Relaxed surfaces of ZrSc3Au4 (Im-3m)

Miller indices refer to the conventional cell with roughly a = 6.7 Å. A slab's termination, or an adsorbate's site, needn't be the most stable one. Unless it was free, the lattice is the bulk crystal's, which may come from another functional.

A (110) slab (12 Au, 9 Sc and 3 Zr atoms), relaxed in r2SCAN with the first 8 atoms held:
24
Lattice="5.8811 0 0 -1.9604 5.5447 0 0 0 27.0047" pbc="T T F"
Au 0.98 1.386 12.302
Sc 3.921 1.386 12.302
Sc 0 4.159 12.302
Au 2.941 4.159 12.302
Sc 0 0 14.703
Au 2.941 0 14.703
Au -0.98 2.772 14.703
Zr 1.96 2.772 14.703
Sc 3.954 1.362 7.451
Sc -0.034 4.182 7.451
Au 1.018 1.439 7.687
Au 2.903 4.105 7.687
Au 2.941 0 9.768
Au -0.98 2.772 9.768
Zr 0 0 9.897
Sc 1.96 2.772 9.937
Sc 3.977 1.346 17.076
Sc -0.056 4.198 17.076
Au 1.095 1.549 17.262
Au 2.826 3.996 17.262
Au 2.941 0 19.331
Au -0.98 2.772 19.331
Zr 0 0 19.437
Sc 1.96 2.772 19.649

A (211) slab (16 Au, 12 Sc and 4 Zr atoms), relaxed in r2SCAN with the first 16 atoms held:
32
Lattice="5.8811 0 0 0 9.6037 0 0 0 24.7033" pbc="T T F"
Sc 0 0 10.272
Au 2.941 0 10.272
Zr 0 4.802 10.272
Au 2.941 4.802 10.272
Au 0.98 2.401 11.659
Sc 3.921 2.401 11.659
Au 0.98 7.203 11.659
Sc 3.921 7.203 11.659
Zr 1.96 0 13.045
Au 4.901 0 13.045
Sc 1.96 4.802 13.045
Au 4.901 4.802 13.045
Sc 0 2.401 14.431
Au 2.941 2.401 14.431
Sc 0 7.203 14.431
Au 2.941 7.203 14.431
Sc 3.97 4.802 7.573
Au 1.04 0 7.702
Zr 4.028 0 7.656
Au 1.009 4.802 7.695
Sc 1.817 2.395 8.806
Sc 1.817 7.209 8.806
Au 4.61 2.448 8.863
Au 4.61 7.155 8.863
Au 1.235 0 15.854
Sc 4.066 0 15.904
Au 1.173 4.802 15.873
Zr 4.02 4.802 15.878
Au 4.927 2.421 16.985
Au 4.927 7.183 16.985
Sc 1.95 2.406 17.117
Sc 1.95 7.198 17.117

A (321) slab (24 Au, 18 Sc and 6 Zr atoms), relaxed in r2SCAN with the first 16 atoms held:
48
Lattice="5.8811 0 0 -1.9604 14.6699 0 0 0 24.9821" pbc="T T F"
Au 0.98 5.239 11.13
Sc 3.921 5.239 11.13
Zr 0 12.574 11.13
Au 2.941 12.574 11.13
Sc 1.96 2.62 12.037
Au 4.901 2.62 12.037
Au 0.98 9.955 12.037
Sc 3.921 9.955 12.037
Sc 0 0 12.945
Au 2.941 0 12.945
Au -0.98 7.335 12.945
Zr 1.96 7.335 12.945
Sc 0 4.715 13.852
Au 2.941 4.715 13.852
Au -0.98 12.05 13.852
Sc 1.96 12.05 13.852
Sc 1.999 1.131 7.614
Au 4.96 0.952 7.746
Au 1.089 8.214 7.743
Zr 4.04 8.445 7.656
Sc 2.096 5.681 8.392
Sc 3.974 13.076 8.416
Au 5.024 5.915 8.586
Au 1.025 13.306 8.599
Sc 1.7 10.553 9.146
Zr -0.189 3.229 9.199
Au -1.396 10.552 9.334
Au 2.672 3.128 9.359
Au 3.059 7.804 10.226
Au 1.099 0.53 10.289
Sc 3.995 0.571 10.273
Sc 0.077 7.9 10.272
Zr 3.82 2.041 14.746
Au 0.849 2.125 14.737
Sc -0.097 9.396 14.7
Au 2.786 9.481 14.682
Au 1.238 6.821 15.657
Au 3.278 14.193 15.69
Sc 4.085 6.758 15.802
Sc 0.189 14.065 15.844
Au 4.832 4.064 16.358
Au 0.885 11.353 16.395
Zr 3.794 11.586 16.524
Sc 1.856 4.272 16.578
Au -1.068 9.063 17.229
Au 2.793 1.732 17.281
Sc -0.124 1.558 17.395
Sc 1.895 8.884 17.361

A (111) slab (24 Au, 18 Sc and 6 Zr atoms), relaxed in r2SCAN with the first 20 atoms held:
48
Lattice="9.6037 0 0 4.8019 8.3171 0 0 0 26.7621" pbc="T T F"
Au 0 0 11.421
Au 4.802 0 11.421
Au 2.401 4.159 11.421
Au 7.203 4.159 11.421
Sc 2.401 1.386 12.401
Sc 7.203 1.386 12.401
Sc 4.802 5.545 12.401
Zr 9.604 5.545 12.401
Au 4.802 2.772 13.381
Au 9.604 2.772 13.381
Au 7.203 6.931 13.381
Au 12.005 6.931 13.381
Zr 0 0 14.361
Sc 4.802 0 14.361
Sc 2.401 4.159 14.361
Sc 7.203 4.159 14.361
Au 2.401 1.386 15.341
Au 7.203 1.386 15.341
Au 4.802 5.545 15.341
Au 9.604 5.545 15.341
Au 4.786 2.781 7.812
Au 7.187 6.94 7.902
Sc 4.791 0.001 8.518
Sc 7.196 4.167 8.518
Sc 11.979 4.173 8.546
Zr 9.594 0.006 8.638
Au 7.23 1.371 9.438
Au 2.31 1.481 9.381
Au 4.674 5.576 9.381
Au 9.645 5.521 9.515
Sc 9.592 2.776 10.42
Sc 11.995 6.939 10.42
Zr 4.795 2.776 10.462
Sc 7.193 6.936 10.514
Sc 9.629 2.787 16.247
Sc 12.005 6.902 16.247
Sc 7.195 6.935 16.337
Zr 4.748 2.804 16.373
Au 4.735 0.044 17.314
Au 7.131 4.194 17.314
Au 4.843 8.294 17.302
Au 2.522 4.089 17.662
Zr 9.595 5.55 18.148
Sc 2.415 1.362 18.226
Sc 7.16 1.411 18.234
Sc 4.83 5.544 18.226
Au 9.597 2.767 18.844
Au 12.006 6.939 18.844
